Relaxed crystal structures

Ni3Cr2O8 (R-3m), relaxed in r2SCAN+U:
{"group": "R-3m", "cell": {"a": 5.863, "c": 13.757}, "sites": [["Ni", "9d", 0.5, 0, 0.5], ["Cr", "6c", 0, 0, 0.3763], ["O", "6c", 0, 0, 0.247], ["O", "18h", 0.8436, 0.1564, 0.4189]]}

NiCr2O6 (P42/mnm), relaxed in r2SCAN+U:
{"group": "P4_2/mnm", "cell": {"a": 4.381, "c": 8.775}, "sites": [["Ni", "2a", 0, 0, 0], ["Cr", "4e", 0, 0, 0.3365], ["O", "4f", 0.3076, 0.3076, 0], ["O", "8j", 0.294, 0.294, 0.3274]]}

Ni2MnO4 (C2/m), relaxed in r2SCAN+U:
{"group": "I2/m", "cell": {"a": 5.211, "b": 2.913, "c": 9.504, "beta": 105.97}, "sites": [["Mn", "2a", 0, 0, 0], ["Ni", "4i", 0.5018, 0, 0.2289], ["O", "4i", 0.7172, 0, 0.6126], ["O", "4i", 0.8105, 0, 0.1418]]}

NiReO4 (Cmmm), relaxed in r2SCAN+U:
{"group": "Cmmm", "cell": {"a": 6.54, "b": 6.367, "c": 3.051}, "sites": [["Ni", "2a", 0, 0, 0], ["Re", "2c", 0.5, 0, 0.5], ["O", "4g", 0.3096, 0, 0], ["O", "4j", 0, 0.2131, 0.5]]}

Ni2Cr2O7 (C2/m), relaxed in r2SCAN+U:
{"group": "C2/m", "cell": {"a": 6.039, "b": 8.62, "c": 4.917, "beta": 100.08}, "sites": [["Ni", "4h", 0, 0.3166, 0.5], ["Cr", "4i", 0.2521, 0, 0.8887], ["O", "2a", 0, 0, 0], ["O", "4i", 0.422, 0, 0.2211], ["O", "8j", 0.2267, 0.1667, 0.7041]]}

NiCr2O4 (I41/amd), relaxed in PBE+U:
{"group": "I4_1/amd", "origin": 2, "cell": {"a": 5.85, "c": 8.738}, "sites": [["Ni", "4a", 0, 0.75, 0.125], ["Cr", "8d", 0, 0, 0.5], ["O", "16h", 0, 0.4844, 0.2699]]}
